Relaxed point defects in YScO3 (Ibca)

Each is one defect in a periodic cell, named by the atoms that it adds and removes. Nearby atoms may have rearranged, and its site needn't be the most stable one. Unless it was free, the lattice is the bulk crystal's, which may come from another functional.

One interstitial F atom (FO48Sc16Y16, charge +1), loosely relaxed in r2SCAN:
81
Lattice="-10.1873 0 0 0 -10.2126 0 0 0 10.2933" pbc="T T T"
Y -5.073 -2.58 0.346
Y -0.034 -7.681 0.415
O -9.306 -9.785 0.994
O -6.672 -1.256 1.144
O -1.688 -8.962 1.224
O -6.281 -8.661 1.227
O -8.572 -6.362 1.156
O -3.487 -3.877 1.193
O -9.073 -3.556 1.248
O -3.984 -6.634 1.266
O -1.215 -1.611 1.262
O -1.174 -6.234 1.645
O -6.289 -4.01 1.62
O -3.932 -1.108 1.644
O -9.181 -8.86 2.155
Sc -5.478 -10.202 2.545
Sc -9.806 -5.102 2.536
Sc -4.699 -5.086 2.545
Sc -7.665 -2.536 2.522
Sc -2.562 -7.665 2.577
Sc -7.523 -7.524 2.576
Sc -2.576 -2.571 2.551
Sc -0.493 -0.075 2.581
O -9.026 -1.122 3.446
O -3.925 -9.109 3.463
O -6.255 -6.166 3.48
O -1.195 -4.028 3.457
O -9.036 -6.618 3.83
O -3.991 -3.567 3.842
O -6.227 -1.508 3.809
O -6.682 -8.92 3.914
O -1.173 -8.654 3.878
O -3.491 -6.338 3.916
O -8.579 -3.849 3.879
O -1.639 -1.264 3.923
Y -0.015 -2.578 4.717
Y -5.062 -7.646 4.758
Y -2.559 -9.873 5.128
Y -7.631 -5.38 5.108
Y -2.544 -4.778 5.131
Y -7.655 -0.296 5.083
Y -10.172 -7.649 5.484
Y -5.095 -2.514 5.473
O -6.685 -3.825 6.324
O -3.491 -1.236 6.344
O -8.588 -8.968 6.395
O -3.954 -8.646 6.412
O -6.168 -6.588 6.39
O -1.575 -6.343 6.357
O -1.112 -3.56 6.419
O -9.104 -1.537 6.357
O -1.176 -9.104 6.789
O -8.96 -6.187 6.77
O -3.901 -3.972 6.78
O -6.299 -1.074 6.766
Sc -7.52 -7.558 7.581
Sc -9.857 -0.11 7.578
Sc -4.685 -10.202 7.665
Sc -2.527 -7.653 7.704
Sc -0.364 -5.088 7.703
Sc -5.438 -5.048 7.699
Sc -7.628 -2.554 7.661
Sc -2.552 -2.558 7.696
O -6.24 -9.038 8.512
O -3.875 -6.183 8.608
O -8.996 -3.953 8.591
O -1.203 -1.1 8.596
F -8.943 -8.5 8.98
O -1.065 -6.682 9.009
O -6.672 -6.319 9.021
O -6.222 -3.527 8.961
O -3.999 -1.526 8.977
O -8.619 -1.172 8.956
O -3.49 -8.952 9.051
O -1.583 -3.856 9.062
Y -5.07 -7.618 9.889
Y -10.185 -2.509 9.911
Y -7.437 -9.98 10.105
Y -7.651 -4.764 10.246
Y -2.517 -5.434 10.279
Y -2.578 -0.328 10.277

One interstitial F atom (FO48Sc16Y16, atomic moments summing to 0.9 μB), loosely relaxed in r2SCAN:
81
Lattice="-10.1873 0 0 0 -10.2126 0 0 0 10.2933" pbc="T T T"
Y -7.668 -9.892 0.023
Y -5.095 -2.527 0.34
O -9.872 -10.166 0.397
Y -0.076 -7.708 0.448
O -8.605 -6.333 1.169
O -3.534 -3.859 1.191
O -6.723 -1.229 1.172
O -1.787 -8.924 1.262
O -6.222 -8.649 1.272
O -3.983 -6.617 1.284
O -9.056 -3.536 1.259
O -1.284 -1.721 1.269
O -6.294 -3.987 1.625
O -3.947 -1.076 1.634
O -1.189 -6.219 1.663
O -8.983 -8.949 1.867
Sc -9.811 -5.091 2.54
Sc -4.719 -5.087 2.549
Sc -7.641 -2.548 2.542
Sc -0.403 -0.06 2.465
Sc -5.463 -10.182 2.553
Sc -7.594 -7.562 2.574
Sc -2.561 -7.643 2.609
Sc -2.601 -2.559 2.558
O -9.014 -1.113 3.413
O -3.918 -9.103 3.501
O -6.274 -6.172 3.482
O -1.202 -4.024 3.471
O -9.055 -6.593 3.846
O -6.209 -1.512 3.82
O -6.7 -8.918 3.931
O -1.103 -8.658 3.856
O -3.508 -6.332 3.948
O -8.583 -3.839 3.899
O -4.002 -3.582 3.855
O -1.623 -1.241 3.894
Y -0.026 -2.554 4.708
Y -5.076 -7.649 4.768
Y -2.522 -9.866 5.126
Y -7.628 -5.383 5.121
Y -2.537 -4.779 5.143
Y -7.647 -0.302 5.082
Y -10.155 -7.645 5.502
Y -5.066 -2.513 5.486
O -6.649 -3.835 6.319
O -9.101 -1.523 6.343
O -3.462 -1.231 6.349
O -8.56 -8.964 6.406
O -3.958 -8.652 6.426
O -6.158 -6.595 6.411
O -1.567 -6.342 6.364
O -1.09 -3.565 6.42
O -6.273 -1.066 6.74
O -1.15 -9.097 6.801
O -8.945 -6.186 6.793
O -3.878 -3.976 6.798
Sc -7.489 -7.58 7.619
Sc -9.799 -0.095 7.607
Sc -4.704 -10.201 7.699
Sc -2.523 -7.65 7.713
Sc -5.418 -5.057 7.715
Sc -0.347 -5.075 7.729
Sc -2.519 -2.554 7.713
Sc -7.594 -2.544 7.663
O -1.167 -1.12 8.547
O -6.288 -9.08 8.611
O -3.866 -6.193 8.622
O -8.974 -3.935 8.606
O -8.482 -1.17 8.89
F -8.946 -8.384 8.987
O -1.078 -6.673 9.02
O -6.648 -6.324 9.048
O -6.2 -3.537 8.965
O -3.96 -1.528 8.982
O -3.477 -8.966 9.052
O -1.545 -3.844 9.082
Y -5.066 -7.657 9.917
Y -10.126 -2.434 9.927
Y -2.522 -5.405 10.292
Y -7.646 -4.768 10.253
Y -2.513 -0.333 10.271

One interstitial F atom (FO96Sc32Y32, charge -1), relaxed in r2SCAN:
161
Lattice="-10.1873 -10.2126 0 -10.1873 10.2126 0 -10.1873 0 -10.2933" pbc="T T T"
Y -22.919 -0.33 -10.288
Y -17.814 0.322 -10.278
Y -22.922 4.796 -10.28
Y -15.283 -2.559 -9.955
Y -20.367 -7.658 -9.934
Y -25.471 -2.555 -9.919
Y -20.371 2.553 -9.925
O -18.758 -6.364 -9.086
O -23.863 -3.854 -9.086
O -13.677 -3.829 -9.057
O -16.878 -1.261 -9.071
O -27.072 -1.249 -9.083
O -21.978 1.251 -9.087
O -11.773 1.258 -9.1
O -18.765 3.85 -9.078
O -19.282 -3.598 -9.021
O -21.495 -1.543 -9.003
O -11.325 -1.529 -8.996
O -26.573 1.537 -9.008
O -16.393 1.527 -8.994
O -24.34 3.562 -9.011
O -14.17 3.596 -9.023
O -19.261 6.64 -9.003
O -14.109 -1.069 -8.779
O -21.549 -6.19 -8.665
O -16.475 -4.021 -8.663
O -19.171 -9.108 -8.644
O -24.283 -1.106 -8.627
O -19.188 1.101 -8.632
O -21.56 4.002 -8.634
O -16.471 6.207 -8.636
Sc -17.826 -7.663 -7.724
Sc -20.002 -5.114 -7.726
Sc -14.913 -5.118 -7.728
Sc -22.927 -2.554 -7.722
Sc -17.855 -2.567 -7.729
Sc -15.602 -0.068 -7.663
Sc -25.846 -0.004 -7.723
Sc -20.766 -0.003 -7.722
Sc -10.545 -0.006 -7.727
Sc -22.924 2.548 -7.723
Sc -17.811 2.53 -7.727
Sc -12.729 2.576 -7.736
Sc -20.009 5.111 -7.715
Sc -14.898 5.113 -7.729
Sc -17.823 7.659 -7.721
Sc -12.843 -2.449 -7.638
O -14.087 1.263 -6.914
O -16.472 -6.223 -6.809
O -21.573 -4.002 -6.812
O -11.39 -3.99 -6.794
O -19.241 -1.103 -6.815
O -8.955 -1.115 -6.822
O -24.284 1.095 -6.813
O -16.471 3.995 -6.817
O -16.882 -8.972 -6.364
O -19.254 -6.659 -6.441
O -13.663 -6.396 -6.355
O -18.806 -3.878 -6.367
O -14.205 -3.689 -6.425
O -16.583 -1.653 -6.425
O -21.998 -1.252 -6.359
O -11.652 -1.221 -6.358
O -21.494 1.536 -6.439
O -11.313 1.545 -6.446
O -19.261 3.558 -6.439
O -13.674 3.905 -6.374
O -18.761 6.34 -6.371
O -14.166 6.658 -6.441
O -16.388 8.67 -6.439
F -14.186 -1.133 -6.294
O -16.852 1.212 -6.35
Y -15.283 -7.666 -5.52
Y -20.387 -2.559 -5.521
Y -10.167 -2.568 -5.516
Y -15.265 2.569 -5.54
Y -17.826 -5.428 -5.151
Y -12.734 -4.795 -5.153
Y -17.85 -0.348 -5.157
Y -7.636 -0.331 -5.151
Y -22.925 0.33 -5.152
Y -12.783 0.295 -5.214
Y -17.828 4.767 -5.156
Y -12.735 5.444 -5.148
Y -15.238 -2.503 -4.807
Y -20.375 2.548 -4.779
Y -10.198 2.541 -4.784
Y -15.28 7.661 -4.781
O -16.887 6.353 -3.951
O -14.168 -8.677 -3.863
O -16.398 -6.645 -3.862
O -11.788 -6.365 -3.938
O -16.88 -3.853 -3.94
O -11.299 -3.578 -3.855
O -19.262 -1.55 -3.855
O -9.063 -1.538 -3.855
O -18.777 1.243 -3.936
O -8.581 1.247 -3.939
O -14.161 1.54 -3.881
O -16.396 3.568 -3.865
O -11.793 3.86 -3.938
O -11.302 6.643 -3.855
O -13.673 8.963 -3.948
O -13.618 -1.221 -3.806
O -14.091 -3.984 -3.487
O -16.454 -1.096 -3.494
O -6.278 -1.105 -3.492
O -21.564 1.097 -3.489
O -11.377 1.099 -3.492
O -19.184 3.996 -3.491
O -9.003 4 -3.49
O -14.095 6.211 -3.492
Sc -12.739 -7.658 -2.578
Sc -15.658 -5.093 -2.588
Sc -10.562 -5.108 -2.579
Sc -17.817 -2.559 -2.583
Sc -12.728 -2.556 -2.557
Sc -7.642 -2.555 -2.581
Sc -19.992 -0.008 -2.576
Sc -14.878 -0.007 -2.568
Sc -9.814 0.003 -2.576
Sc -4.716 -0.002 -2.581
Sc -17.819 2.543 -2.583
Sc -12.726 2.541 -2.589
Sc -7.64 2.552 -2.575
Sc -15.658 5.102 -2.583
Sc -10.565 5.104 -2.572
Sc -12.732 7.661 -2.58
O -14.095 -6.213 -1.674
O -8.996 -4 -1.676
O -16.464 1.109 -1.66
O -6.279 1.1 -1.661
O -14.091 4.01 -1.66
O -9.003 6.209 -1.655
O -11.365 9.097 -1.676
O -11.361 -1.1 -1.639
O -11.306 -6.653 -1.301
O -16.4 -3.569 -1.291
O -6.213 -3.576 -1.311
O -14.166 -1.542 -1.25
O -3.971 -1.547 -1.327
O -19.251 1.534 -1.297
O -9.065 1.536 -1.288
O -11.305 3.573 -1.286
O -11.769 -3.867 -1.203
O -18.769 -1.253 -1.21
O -8.568 -1.254 -1.21
O -13.669 1.249 -1.219
O -3.495 1.253 -1.226
O -16.882 3.853 -1.222
O -6.698 3.856 -1.214
O -11.794 6.359 -1.213
Y -10.18 -2.554 -0.37
Y -5.097 2.549 -0.362
Y -15.273 2.556 -0.377
Y -10.194 7.66 -0.356
Y -12.734 -5.432 -0.013
Y -7.644 -4.787 -0.011
Y -2.531 -0.318 -0.028
Y -17.82 0.328 -0.007
Y -7.641 5.43 0.001

One interstitial Cu atom (CuO48Sc16Y16, charge +3), loosely relaxed in r2SCAN:
81
Lattice="-10.1873 0 0 0 -10.2126 0 0 0 10.2933" pbc="T T T"
Y -10.155 -7.607 0.337
Y -5.099 -2.511 0.322
O -1.562 -8.965 1.223
O -8.579 -6.311 1.229
O -3.519 -3.846 1.195
O -6.727 -1.239 1.209
O -6.267 -8.602 1.287
O -3.944 -6.661 1.31
O -9.134 -3.519 1.319
O -4.088 -0.609 1.301
O -1.515 -1.464 1.453
O -8.959 -9.063 1.642
O -1.185 -6.176 1.668
O -6.284 -3.987 1.656
Sc -5.68 -10.17 2.536
Sc -2.451 -7.553 2.54
Cu -2.783 -0.492 2.533
Sc -0.192 -10.062 2.605
Sc -7.618 -7.601 2.575
Sc -4.779 -5.158 2.561
Sc -9.74 -5.142 2.597
Sc -7.635 -2.571 2.58
Sc -2.425 -3.034 2.654
O -3.797 -9.447 3.455
O -6.27 -6.212 3.504
O -9.027 -1.094 3.508
O -1.14 -4.15 3.609
O -6.222 -1.554 3.831
O -6.681 -8.957 3.929
O -1.048 -8.72 3.889
O -9.038 -6.645 3.873
O -3.951 -3.663 3.851
O -1.757 -1.278 3.91
O -3.47 -6.471 3.964
O -8.583 -3.847 3.951
Y -5.106 -7.682 4.82
Y -10.161 -2.572 4.817
Y -7.618 -5.408 5.177
Y -7.625 -0.329 5.168
Y -2.449 -9.87 5.344
Y -2.586 -4.869 5.256
Y -5.075 -2.545 5.499
Y -10.136 -7.637 5.552
O -8.546 -8.957 6.367
O -3.952 -8.68 6.404
O -6.169 -6.641 6.423
O -1.553 -6.36 6.394
O -6.677 -3.839 6.374
O -1.128 -3.58 6.439
O -9.058 -1.541 6.427
O -3.471 -1.255 6.365
O -8.963 -6.182 6.832
O -3.911 -3.995 6.822
O -6.27 -1.103 6.792
O -1.138 -9.065 6.905
Sc -9.742 -10.196 7.725
Sc -4.752 -10.205 7.694
Sc -7.62 -7.634 7.727
Sc -2.539 -7.595 7.729
Sc -5.478 -5.083 7.732
Sc -0.348 -5.092 7.733
Sc -2.552 -2.584 7.708
Sc -7.618 -2.533 7.718
O -6.275 -9.087 8.616
O -3.907 -6.181 8.631
O -1.128 -1.132 8.582
O -9.012 -3.948 8.66
O -3.519 -8.895 9.005
O -9.05 -8.646 9.008
O -1.121 -6.623 9.014
O -6.204 -3.527 9.02
O -3.954 -1.512 8.971
O -6.694 -6.319 9.084
O -1.592 -3.844 9.096
O -8.583 -1.237 9.086
Y -5.103 -7.646 9.923
Y -10.183 -2.556 9.911
Y -2.472 -0.198 10.015
Y -7.616 -9.861 10.242
Y -2.562 -5.424 10.248
Y -7.641 -4.747 10.289

One interstitial Cu atom (CuO48Sc16Y16, charge -1), loosely relaxed in r2SCAN:
81
Lattice="-10.1873 0 0 0 -10.2126 0 0 0 10.2933" pbc="T T T"
Y -2.52 -5.397 0.03
Y -7.592 -4.793 0.034
Y -10.177 -7.635 0.379
Y -5.087 -2.561 0.374
O -1.637 -8.916 1.155
O -6.216 -8.667 1.229
O -8.597 -6.333 1.201
O -3.472 -3.84 1.236
O -6.698 -1.249 1.213
O -3.992 -6.619 1.275
O -9.042 -3.562 1.318
O -1.115 -1.494 1.293
O -9.022 -9.095 1.624
O -3.907 -1.095 1.643
O -1.172 -6.174 1.671
O -6.265 -3.99 1.691
Sc -5.511 -10.207 2.54
Sc -7.661 -7.653 2.519
Sc -2.569 -7.652 2.55
Sc -0.371 -10.184 2.6
Sc -9.804 -5.073 2.587
Sc -4.698 -5.09 2.584
Sc -7.634 -2.517 2.622
Sc -2.541 -2.492 2.569
O -3.937 -9.047 3.299
O -6.3 -6.22 3.451
O -1.146 -3.904 3.466
O -8.975 -1.054 3.484
O -6.846 -9.014 3.767
O -1.151 -8.66 3.846
O -9.081 -6.639 3.847
O -3.443 -6.235 3.894
O -3.944 -3.494 3.869
O -6.195 -1.593 3.869
O -1.623 -1.178 3.94
O -8.579 -3.836 3.972
Y -5.238 -7.76 4.738
Y -10.137 -2.441 4.781
Y -2.755 -9.875 5.126
Y -7.632 -5.443 5.139
Y -2.465 -4.604 5.134
Y -7.385 -0.29 5.29
Y -10.14 -7.714 5.498
Cu -2.919 -7.205 5.573
Y -5.062 -2.561 5.565
O -5.134 -9.678 5.793
O -1.388 -6.193 6.317
O -8.541 -8.976 6.371
O -6.216 -6.695 6.435
O -6.644 -3.939 6.365
O -8.977 -1.535 6.44
O -3.383 -1.314 6.411
O -1.042 -3.471 6.462
O -1.154 -9.143 6.838
O -8.939 -6.228 6.819
O -3.855 -4.008 6.823
O -6.295 -1.366 7.042
Sc -7.628 -7.653 7.726
Sc -5.401 -5.164 7.705
Sc -0.31 -5.064 7.722
Sc -7.644 -2.661 7.749
Sc -4.838 -0.101 7.678
Sc -9.779 -0.036 7.717
Sc -2.505 -2.543 7.767
Sc -2.351 -7.679 7.856
O -6.301 -9.136 8.637
O -3.83 -6.218 8.691
O -8.97 -4.042 8.7
O -1.154 -1.101 8.676
O -3.502 -9.01 8.898
O -9.087 -8.688 9.003
O -1.021 -6.568 9.025
O -6.158 -3.649 9.023
O -3.942 -1.595 9.036
O -6.655 -6.382 9.095
O -1.55 -3.851 9.111
O -8.575 -1.286 9.097
Y -5.057 -7.691 9.886
Y -10.162 -2.553 9.973
Y -7.65 -9.898 10.28
Y -2.558 -0.317 10.267

One interstitial Cu atom (CuO48Sc16Y16, charge -3), relaxed in r2SCAN:
81
Lattice="-10.1873 0 0 0 -10.2126 0 0 0 10.2933" pbc="T T T"
Y -7.648 -9.887 0.036
Y -10.153 -7.607 0.327
Y -5.087 -2.424 0.41
O -1.535 -8.897 1.165
O -6.307 -8.476 1.21
O -3.979 -6.588 1.231
O -8.576 -6.32 1.22
O -3.466 -3.756 1.238
O -9.071 -3.596 1.296
O -1.1 -1.491 1.302
O -6.7 -1.157 1.393
O -3.978 -0.728 1.358
O -1.164 -6.136 1.578
O -8.994 -9.075 1.66
O -6.25 -3.968 1.657
Sc -5.304 -9.836 2.444
Sc -2.475 -7.555 2.524
Sc -0.331 -10.182 2.585
Sc -7.64 -7.628 2.602
Sc -9.82 -5.102 2.582
Sc -4.689 -5.054 2.584
Sc -7.674 -2.591 2.613
Sc -2.428 -2.557 2.651
O -3.848 -8.815 3.367
O -6.271 -6.189 3.453
O -1.205 -3.984 3.497
O -8.97 -1.084 3.49
Cu -4.703 -1.695 3.558
O -1.134 -8.68 3.828
O -3.345 -6.234 3.783
O -6.669 -8.964 3.897
O -9.073 -6.678 3.862
O -8.698 -3.955 3.942
O -3.989 -3.567 3.932
O -1.452 -1.231 3.95
O -6.594 -2.227 4.226
Y -4.973 -7.463 4.818
Y -10.156 -2.573 4.83
Y -2.729 -9.998 4.967
Y -7.519 -0.377 5.124
Y -7.622 -5.439 5.154
Y -2.663 -4.818 5.291
Y -0.005 -7.726 5.499
Y -5.101 -2.665 5.827
O -8.591 -9.035 6.343
O -1.52 -6.361 6.331
O -4.004 -8.746 6.372
O -6.398 -6.893 6.388
O -9.028 -1.552 6.449
O -1.086 -3.583 6.467
O -3.407 -1.25 6.463
O -6.736 -4.009 6.566
O -1.202 -9.149 6.769
O -9.013 -6.247 6.819
O -6.261 -1.127 6.903
O -3.826 -3.924 7.093
Sc -5.335 -5.347 7.517
Sc -2.588 -7.649 7.593
Sc -7.673 -7.697 7.713
Sc -0.346 -5.123 7.719
Sc -9.808 -0.014 7.678
Sc -4.671 -0.011 7.726
Sc -7.638 -2.578 7.806
Sc -2.482 -2.518 7.774
O -3.863 -6.251 8.65
O -1.113 -1.11 8.645
O -6.278 -9.146 8.674
O -8.994 -4.024 8.673
O -3.479 -8.943 9.011
O -9.097 -8.712 9.007
O -1.112 -6.616 8.985
O -6.681 -6.359 9.04
O -3.91 -1.525 9.018
O -1.538 -3.842 9.126
O -8.587 -1.246 9.129
O -6.303 -3.331 9.153
Y -5.079 -7.648 9.88
Y -10.161 -2.557 9.969
Y -2.46 -0.236 10.218
Y -2.559 -5.383 10.26
Y -7.566 -4.767 10.281

One interstitial Cu atom (CuO48Sc16Y16, charge -2, atomic moments summing to 0.6 μB), relaxed in r2SCAN:
81
Lattice="-10.1873 0 0 0 -10.2126 0 0 0 10.2933" pbc="T T T"
Y -2.585 -5.444 0.006
Y -7.568 -4.796 0.066
Y -0.087 -7.749 0.365
Y -5.06 -2.321 0.455
O -4.617 -10.147 0.721
O -8.664 -6.341 1.228
O -3.489 -3.816 1.215
O -1.703 -9.003 1.324
O -6.482 -8.439 1.314
O -3.992 -6.644 1.334
O -9.075 -3.596 1.328
O -1.109 -1.589 1.302
O -6.883 -1.227 1.295
O -9.072 -9.119 1.712
O -1.224 -6.216 1.672
O -6.249 -3.934 1.706
Sc -5.786 -10.071 2.507
Cu -3.52 -0.579 2.496
Sc -7.773 -7.607 2.608
Sc -2.55 -7.642 2.613
Sc -9.812 -5.133 2.589
Sc -4.745 -5.099 2.593
Sc -2.395 -2.763 2.629
Sc -7.663 -2.562 2.642
Sc -0.379 -0.064 2.62
O -3.968 -9.069 3.45
O -6.309 -6.178 3.527
O -1.124 -4.121 3.626
O -8.991 -1.12 3.557
O -1.13 -8.702 3.899
O -9.118 -6.614 3.916
O -3.944 -3.698 3.902
O -6.298 -1.56 3.914
O -6.804 -8.923 3.98
O -3.5 -6.4 3.994
O -8.561 -3.893 3.974
O -1.44 -1.33 4.039
Y -5.122 -7.669 4.794
Y -10.122 -2.614 4.9
Y -2.557 -9.964 5.126
Y -7.626 -5.431 5.211
Y -2.537 -4.858 5.223
Y -7.654 -0.351 5.232
Y -10.161 -7.706 5.549
Y -5.059 -2.569 5.47
O -8.565 -8.966 6.423
O -3.997 -8.748 6.374
O -1.546 -6.405 6.385
O -6.668 -3.865 6.413
O -3.463 -1.311 6.37
O -6.161 -6.628 6.474
O -1.078 -3.664 6.493
O -9.019 -1.584 6.51
O -1.187 -9.154 6.783
O -8.965 -6.225 6.842
O -3.898 -4.059 6.83
O -6.237 -1.142 6.829
Sc -2.506 -7.701 7.718
Sc -4.672 -0.054 7.72
Sc -9.851 -10.162 7.838
Sc -7.565 -7.652 7.777
Sc -5.431 -5.133 7.806
Sc -0.329 -5.148 7.778
Sc -7.579 -2.553 7.777
Sc -2.525 -2.625 7.751
O -1.153 -1.273 8.52
O -6.255 -9.129 8.608
O -3.892 -6.292 8.677
O -8.933 -4.03 8.684
O -3.417 -9.022 8.913
O -8.958 -8.545 9.035
O -1.131 -6.658 9.024
O -3.886 -1.653 8.986
O -1.551 -3.92 9.129
O -6.151 -3.524 9.102
O -8.557 -1.234 9.113
O -6.612 -6.373 9.156
Y -10.146 -2.577 9.932
Y -4.994 -7.894 10.038
Y -2.434 -0.286 10.163
Y -7.662 -9.837 10.287

One interstitial Cu atom (CuO48Sc16Y16, atomic moments summing to 0.7 μB), loosely relaxed in r2SCAN:
81
Lattice="-10.1873 0 0 0 -10.2126 0 0 0 10.2933" pbc="T T T"
Y -7.623 -4.77 0.009
Y -10.177 -7.635 0.356
Y -5.071 -2.533 0.365
O -1.566 -8.938 1.199
O -8.576 -6.334 1.222
O -3.444 -3.83 1.248
O -6.687 -1.215 1.231
O -6.236 -8.593 1.271
O -3.965 -6.641 1.27
O -9.079 -3.569 1.294
O -1.022 -1.482 1.256
O -1.165 -6.172 1.641
O -6.27 -3.993 1.648
O -3.906 -1.02 1.573
O -8.971 -9.079 1.655
Sc -2.242 -2.589 2.491
Sc -0.316 -10.169 2.585
Sc -5.51 -10.054 2.552
Sc -7.652 -7.629 2.578
Sc -2.527 -7.632 2.56
Sc -9.785 -5.119 2.578
Sc -4.735 -5.138 2.571
Sc -7.651 -2.544 2.572
Cu -4.428 -1.936 3.264
O -3.912 -8.993 3.389
O -6.286 -6.224 3.484
O -1.165 -4.02 3.529
O -8.947 -1.09 3.497
O -6.684 -8.959 3.932
O -1.132 -8.679 3.85
O -9.071 -6.654 3.864
O -3.451 -6.355 3.935
O -8.573 -3.871 3.931
O -6.281 -1.626 3.903
O -1.435 -1.246 3.911
O -4.167 -3.751 3.979
Y -5.063 -7.634 4.779
Y -10.126 -2.563 4.823
Y -2.639 -9.986 5.022
Y -7.63 -5.431 5.153
Y -2.563 -4.772 5.179
Y -7.609 -0.327 5.171
Y -0.023 -7.682 5.513
Y -5.078 -2.555 5.702
O -8.579 -8.962 6.353
O -3.968 -8.698 6.401
O -6.202 -6.649 6.439
O -1.603 -6.353 6.356
O -6.723 -3.876 6.414
O -1.094 -3.577 6.453
O -9.041 -1.532 6.456
O -3.429 -1.244 6.462
O -1.2 -9.139 6.782
O -8.997 -6.221 6.801
O -3.879 -4.004 6.892
O -6.275 -1.092 6.866
Sc -9.815 -10.199 7.708
Sc -4.677 -10.2 7.736
Sc -7.638 -7.657 7.713
Sc -2.531 -7.688 7.681
Sc -5.476 -5.123 7.745
Sc -0.363 -5.12 7.722
Sc -7.637 -2.553 7.754
Sc -2.503 -2.546 7.762
O -6.268 -9.093 8.629
O -3.901 -6.221 8.621
O -8.974 -4.009 8.633
O -1.158 -1.102 8.643
O -9.066 -8.667 8.995
O -1.117 -6.652 8.99
O -6.191 -3.557 9.021
O -3.943 -1.539 9.023
O -3.474 -8.961 9.061
O -6.697 -6.346 9.081
O -1.561 -3.864 9.106
O -8.562 -1.234 9.088
Y -5.078 -7.651 9.905
Y -10.142 -2.551 9.901
Y -7.623 -9.869 10.279
Y -2.546 -5.43 10.285
Y -2.513 -0.292 10.281

One interstitial Cu atom (CuO48Sc16Y16, charge +2, atomic moments summing to 1 μB), loosely relaxed in r2SCAN:
81
Lattice="-10.1873 0 0 0 -10.2126 0 0 0 10.2933" pbc="T T T"
Y -10.175 -7.623 0.346
Y -5.11 -2.504 0.334
O -1.595 -8.962 1.225
O -8.583 -6.324 1.217
O -3.502 -3.83 1.194
O -6.769 -1.244 1.219
O -6.265 -8.609 1.28
O -3.956 -6.646 1.306
O -9.108 -3.544 1.314
O -4.11 -0.719 1.335
O -1.331 -1.483 1.387
O -8.976 -9.077 1.639
O -1.186 -6.187 1.673
O -6.277 -3.987 1.66
Sc -5.657 -10.176 2.53
Sc -0.213 -10.124 2.588
Sc -7.627 -7.613 2.571
Sc -2.477 -7.571 2.559
Sc -9.745 -5.14 2.588
Sc -4.754 -5.137 2.569
Sc -2.404 -2.941 2.631
Sc -7.638 -2.573 2.584
Cu -2.786 -0.415 2.581
O -3.845 -9.287 3.488
O -6.266 -6.214 3.49
O -9.009 -1.103 3.513
O -1.142 -4.121 3.575
O -3.936 -3.623 3.847
O -6.213 -1.549 3.838
O -6.704 -8.955 3.924
O -1.054 -8.716 3.877
O -9.041 -6.648 3.87
O -1.698 -1.285 3.94
O -3.477 -6.418 3.955
O -8.583 -3.859 3.952
Y -5.088 -7.691 4.791
Y -10.166 -2.568 4.82
Y -7.612 -5.421 5.168
Y -2.572 -4.845 5.235
Y -7.625 -0.329 5.166
Y -2.467 -9.864 5.317
Y -10.144 -7.645 5.546
Y -5.077 -2.547 5.503
O -8.552 -8.96 6.369
O -3.956 -8.668 6.426
O -6.174 -6.649 6.424
O -1.563 -6.361 6.383
O -6.681 -3.846 6.369
O -1.118 -3.583 6.442
O -9.059 -1.536 6.43
O -3.48 -1.25 6.362
O -8.967 -6.188 6.824
O -3.907 -3.998 6.814
O -6.272 -1.103 6.797
O -1.146 -9.07 6.885
Sc -9.76 -10.201 7.725
Sc -4.738 -10.211 7.699
Sc -7.618 -7.638 7.723
Sc -2.542 -7.606 7.73
Sc -5.475 -5.092 7.725
Sc -0.348 -5.089 7.737
Sc -2.549 -2.579 7.711
Sc -7.631 -2.543 7.722
O -6.273 -9.094 8.621
O -3.903 -6.186 8.634
O -1.145 -1.126 8.582
O -9.008 -3.961 8.659
O -3.503 -8.914 9.027
O -9.058 -8.649 9.006
O -1.117 -6.622 9.014
O -6.212 -3.535 9.01
O -3.958 -1.538 8.957
O -6.69 -6.326 9.081
O -1.591 -3.842 9.098
O -8.589 -1.235 9.083
Y -5.095 -7.648 9.922
Y -0.004 -2.54 9.938
Y -2.498 -0.253 10.079
Y -7.628 -9.863 10.249
Y -2.557 -5.424 10.26
Y -7.638 -4.751 10.287
